Relaxed surfaces of PbVO3 (P4mm)

Miller indices refer to the conventional cell with roughly a = 3.8 Å, c = 4.8 Å. A slab's termination, or an adsorbate's site, needn't be the most stable one. Unless it was free, the lattice is the bulk crystal's, which may come from another functional.

A (110) slab (24 O, 8 Pb and 8 V atoms), relaxed in r2SCAN with the first 14 atoms held:
40
Lattice="5.3548 0 0 0 9.5352 0 0 0 27.9469" pbc="T T F"
O 1.339 3.345 12.635
O 4.016 3.345 12.635
O 1.339 8.112 12.635
O 4.016 8.112 12.635
Pb 2.677 0.043 13.973
O 0 1.109 13.973
V 0 2.752 13.973
Pb 2.677 4.811 13.973
O 0 5.876 13.973
V 0 7.52 13.973
O 1.339 3.345 15.312
O 4.016 3.345 15.312
O 1.339 8.112 15.312
O 4.016 8.112 15.312
O 0.411 4.086 7.636
O 5.07 1.253 8.585
V 5.29 2.925 8.78
Pb 2.377 5.006 8.76
O 3.847 3.571 9.882
O 3.209 8.108 10.043
O 1.255 3.398 10.069
Pb 4.913 0.001 10.515
O 2.89 1.206 11.229
O 2.411 5.731 11.215
V 2.673 2.832 11.29
Pb 5.304 4.904 11.417
V 2.688 7.441 11.533
V 2.688 2.674 16.414
Pb 5.304 0.137 16.53
O 2.411 0.964 16.732
O 2.89 5.974 16.718
V 2.673 7.6 16.657
Pb 4.912 4.769 17.434
O 3.208 3.34 17.904
O 1.255 8.166 17.878
O 3.847 8.338 18.065
Pb 2.377 0.239 19.187
V 5.29 7.693 19.167
O 5.07 6.021 19.363
O 0.411 8.854 20.31

A (212) slab (48 O, 16 Pb and 16 V atoms, net moment 2 μB), relaxed in r2SCAN with the first 34 atoms held:
80
Lattice="6.0882 0 0 -1.3786 16.2651 0 0 0 27.6746" pbc="T T F"
O 3.424 6.941 11.507
O -0.309 15.074 11.507
Pb 1.412 4.88 11.58
Pb 3.767 13.012 11.58
O 5.175 4.672 12.112
O 1.442 12.804 12.112
V 4.711 6.569 12.459
V 0.978 14.701 12.459
O 3.998 2.368 12.802
O 0.264 10.501 12.802
O 1.069 2.335 12.888
O 3.424 10.467 12.888
Pb 5.146 0.273 12.961
Pb 1.412 8.405 12.961
O 2.82 0.065 13.492
O 5.175 8.197 13.492
V 2.357 1.962 13.839
V 4.711 10.095 13.839
O 3.998 5.894 14.182
O 0.264 14.026 14.182
Pb 5.146 3.799 14.341
O 1.069 5.86 14.268
Pb 1.412 11.931 14.341
O 3.424 13.993 14.268
O 2.82 3.591 14.873
O -0.913 11.723 14.873
V 2.357 5.488 15.22
V 4.711 13.62 15.22
O 1.643 1.287 15.563
O 4.803 1.254 15.648
O 1.069 9.386 15.648
O 3.998 9.42 15.563
Pb 5.146 7.324 15.722
Pb 1.412 15.457 15.722
O 3.222 11.771 7.403
Pb 0.285 15.386 7.384
O 1.096 13.43 8.081
Pb 2.967 9.567 8.626
V 2.565 12.76 8.556
O 1.226 7.553 8.671
O 2.007 16.255 8.728
O -1.141 16.241 8.793
O 3.638 13.982 9.187
O 4.918 8.683 9.353
V 3.329 15.872 9.669
V 0.297 8.101 9.895
O 2.376 11.622 9.932
Pb 1.396 1.463 10.212
O 0.289 3.436 10.23
O 3.398 3.459 10.172
O -0.511 11.624 10.265
O 1.28 9.4 10.599
O 5.17 1.143 10.78
V 4.715 3.072 11.046
V 0.815 11.265 11.085
O 0.185 6.969 11.308
O 2.645 15.101 11.437
O -0.897 15.239 16.296
O 2.794 7.089 16.362
V -0.014 0.831 16.597
V 2.429 9.108 16.588
O 1.572 4.8 16.916
O 3.972 12.955 16.889
O 0.686 12.914 17.003
Pb 2.766 2.639 17.071
Pb 5.141 10.903 17.078
O 4.491 4.878 17.399
O 0.367 2.439 17.71
O 2.652 10.669 17.669
V 2.278 12.539 17.742
V -0.004 4.318 17.932
O 5.252 0.146 18.224
Pb 2.753 6.096 18.421
Pb -0.81 14.249 18.42
O 2.047 0.103 18.726
O 2.455 14.002 18.958
V 2.353 15.787 19.244
O 0.51 4.759 19.425
Pb 0.356 1.303 19.823
O 4.277 0.216 20.654

A (201) slab (36 O, 12 Pb and 12 V atoms), relaxed in r2SCAN with the first 24 atoms held:
60
Lattice="7.5728 0 0 -3.7864 10.2594 0 0 0 25.1172" pbc="T T F"
O 1.893 0.314 10.799
O 5.68 0.314 10.799
O 0 5.443 10.799
O 3.786 5.443 10.799
Pb 0 1.676 11.34
Pb 3.786 1.676 11.34
O -1.893 7.796 11.733
O 1.893 7.796 11.733
V -1.893 9.324 12.34
V 1.893 9.324 12.34
O 1.893 4.745 12.559
O 5.68 4.745 12.559
O 0 9.875 12.559
O 3.786 9.875 12.559
Pb 0 6.107 13.1
Pb 3.786 6.107 13.1
O 1.893 1.968 13.493
O 5.68 1.968 13.493
V 1.893 3.496 14.1
V 5.68 3.496 14.1
O 0 4.046 14.318
O 3.786 4.046 14.318
O -1.893 9.176 14.318
O 1.893 9.176 14.318
O 5.68 1.644 7.438
O 1.893 1.73 7.433
Pb 0.027 2.931 7.78
Pb 3.759 2.931 7.78
O -1.893 9.19 8.22
O 1.893 9.273 8.262
V 1.893 0.425 8.818
V 5.68 0.506 8.836
O -0.033 1.008 9.064
O 3.819 1.008 9.064
O 1.893 6.049 9.1
O -1.893 6.052 9.111
Pb -0.007 7.348 9.403
Pb 3.793 7.348 9.403
O 1.893 3.326 9.891
O 5.68 3.318 9.912
V 1.893 4.872 10.538
V 5.68 4.865 10.544
Pb -0.016 0.21 14.955
Pb 3.802 0.21 14.955
O 1.893 6.12 15.41
O -1.893 6.167 15.364
V 1.893 7.828 15.739
V -1.893 7.869 15.652
O -0.096 8.201 16.044
O 3.883 8.201 16.044
O 1.893 3.315 16.082
O 5.68 3.305 16.071
Pb 0.003 4.729 16.578
Pb 3.783 4.729 16.578
O 1.893 0.593 16.936
O 5.68 0.579 16.928
V 1.893 2.098 17.521
V 5.68 2.093 17.512
O -0.005 2.531 17.937
O 3.792 2.531 17.937
